Relaxed structures: TaIr3

Films of TaIr3 with (0001) faces were cut to different thicknesses. Each has the bulk's composition, and bare surfaces. The in-plane lattice was held at the bulk's, and all atoms relaxed.

The (0001) surface of TaIr3 (R-3m), 4.5 Å film, relaxed in r2SCAN:
8
Lattice="5.5323 0 0 -2.7661 4.7911 0 0 0 15.2406" pbc="T T F"
Ir 0 1.542 6.573
Ta 2.766 1.597 6.594
Ir -1.431 4.02 6.573
Ir 1.431 4.02 6.573
Ta 0 0 8.646
Ir 2.766 0.055 8.667
Ir 1.431 2.368 8.667
Ir 4.101 2.368 8.667

The (0001) surface of TaIr3 (R-3m), 4.5 Å film, relaxed in PBEsol:
8
Lattice="5.5109 0 0 -2.7554 4.7726 0 0 0 15.2406" pbc="T T F"
Ir 0 1.538 6.577
Ta 2.755 1.591 6.588
Ir -1.423 4.003 6.577
Ir 1.423 4.003 6.577
Ta 0 0 8.653
Ir 2.755 0.052 8.664
Ir 1.423 2.36 8.664
Ir 4.088 2.36 8.664

The (0001) surface of TaIr3 (R-3m), 11.1 Å film, relaxed in r2SCAN:
20
Lattice="5.5323 0 0 -2.7661 4.7911 0 0 0 21.9223" pbc="T T F"
Ir 0 1.548 6.537
Ir -1.425 4.017 6.537
Ir 1.425 4.017 6.537
Ta 2.766 1.597 6.613
Ta 0 0 8.658
Ir -1.352 2.414 8.729
Ir 1.352 2.414 8.729
Ir 0 4.755 8.729
Ir 0 1.597 10.961
Ta 2.766 1.597 10.961
Ir -1.383 3.993 10.961
Ir 1.383 3.993 10.961
Ir 1.352 0.78 13.193
Ir 4.181 0.78 13.193
Ir 2.766 3.23 13.193
Ta 0 3.194 13.264
Ta 2.766 1.597 15.309
Ir 0 1.646 15.386
Ir -1.341 3.968 15.386
Ir 1.341 3.968 15.386

The (0001) surface of TaIr3 (R-3m), 11.1 Å film, relaxed in PBEsol:
20
Lattice="5.5109 0 0 -2.7554 4.7726 0 0 0 21.9223" pbc="T T F"
Ir 0 1.546 6.553
Ta 2.755 1.591 6.624
Ir -1.416 3.999 6.553
Ir 1.416 3.999 6.553
Ta 0 0 8.672
Ir -1.347 2.404 8.737
Ir 1.347 2.404 8.737
Ir 0 4.737 8.737
Ir 0 1.591 10.961
Ta 2.755 1.591 10.961
Ir -1.378 3.977 10.961
Ir 1.378 3.977 10.961
Ir 1.347 0.778 13.185
Ir 4.164 0.778 13.185
Ir 2.755 3.217 13.185
Ta 0 3.182 13.25
Ta 2.755 1.591 15.298
Ir 0 1.635 15.369
Ir -1.339 3.955 15.369
Ir 1.339 3.955 15.369

The (0001) surface of TaIr3 (R-3m), 17.8 Å film, relaxed in r2SCAN:
32
Lattice="5.5323 0 0 -2.7661 4.7911 0 0 0 28.604" pbc="T T F"
Ir 0 1.551 6.523
Ir -1.423 4.016 6.523
Ir 1.423 4.016 6.523
Ta 2.766 1.597 6.605
Ta 0 0 8.639
Ir -1.349 2.415 8.722
Ir 1.349 2.415 8.722
Ir 0 4.752 8.722
Ir 0 1.596 10.95
Ta 2.766 1.597 10.945
Ir -1.384 3.993 10.95
Ir 1.384 3.993 10.95
Ir 1.359 0.785 13.179
Ir 4.173 0.785 13.179
Ta 0 3.194 13.242
Ir 2.766 3.221 13.179
Ir 0 1.57 15.425
Ta 2.766 1.597 15.362
Ir -1.407 4.006 15.425
Ir 1.407 4.006 15.425
Ir 1.383 0.798 17.654
Ir 4.15 0.798 17.654
Ta 0 3.194 17.659
Ir 2.766 3.195 17.654
Ir 2.766 0.04 19.882
Ir 1.417 2.376 19.882
Ir 4.115 2.376 19.882
Ta 0 0 19.965
Ta 0 3.194 21.999
Ir 1.343 0.775 22.081
Ir 4.189 0.775 22.081
Ir 2.766 3.241 22.081

The (0001) surface of TaIr3 (R-3m), 17.8 Å film, relaxed in PBEsol:
32
Lattice="5.5109 0 0 -2.7554 4.7726 0 0 0 28.604" pbc="T T F"
Ir 0 1.549 6.553
Ta 2.755 1.591 6.628
Ir -1.414 3.998 6.553
Ir 1.414 3.998 6.553
Ta 0 0 8.667
Ir -1.344 2.406 8.743
Ir 1.344 2.406 8.743
Ir 0 4.734 8.743
Ir 0 1.59 10.962
Ta 2.755 1.591 10.96
Ir -1.378 3.977 10.962
Ir 1.378 3.977 10.962
Ir 1.354 0.782 13.184
Ir 4.157 0.782 13.184
Ta 0 3.182 13.243
Ir 2.755 3.209 13.184
Ir 0 1.564 15.42
Ta 2.755 1.591 15.361
Ir -1.401 3.991 15.42
Ir 1.401 3.991 15.42
Ir 1.377 0.795 17.642
Ir 4.134 0.795 17.642
Ta 0 3.182 17.644
Ir 2.755 3.182 17.642
Ta 0 0 19.937
Ir 2.755 0.039 19.861
Ir 1.411 2.367 19.861
Ir 4.1 2.367 19.861
Ta 0 3.182 21.976
Ir 1.341 0.774 22.051
Ir 4.17 0.774 22.051
Ir 2.755 3.224 22.051
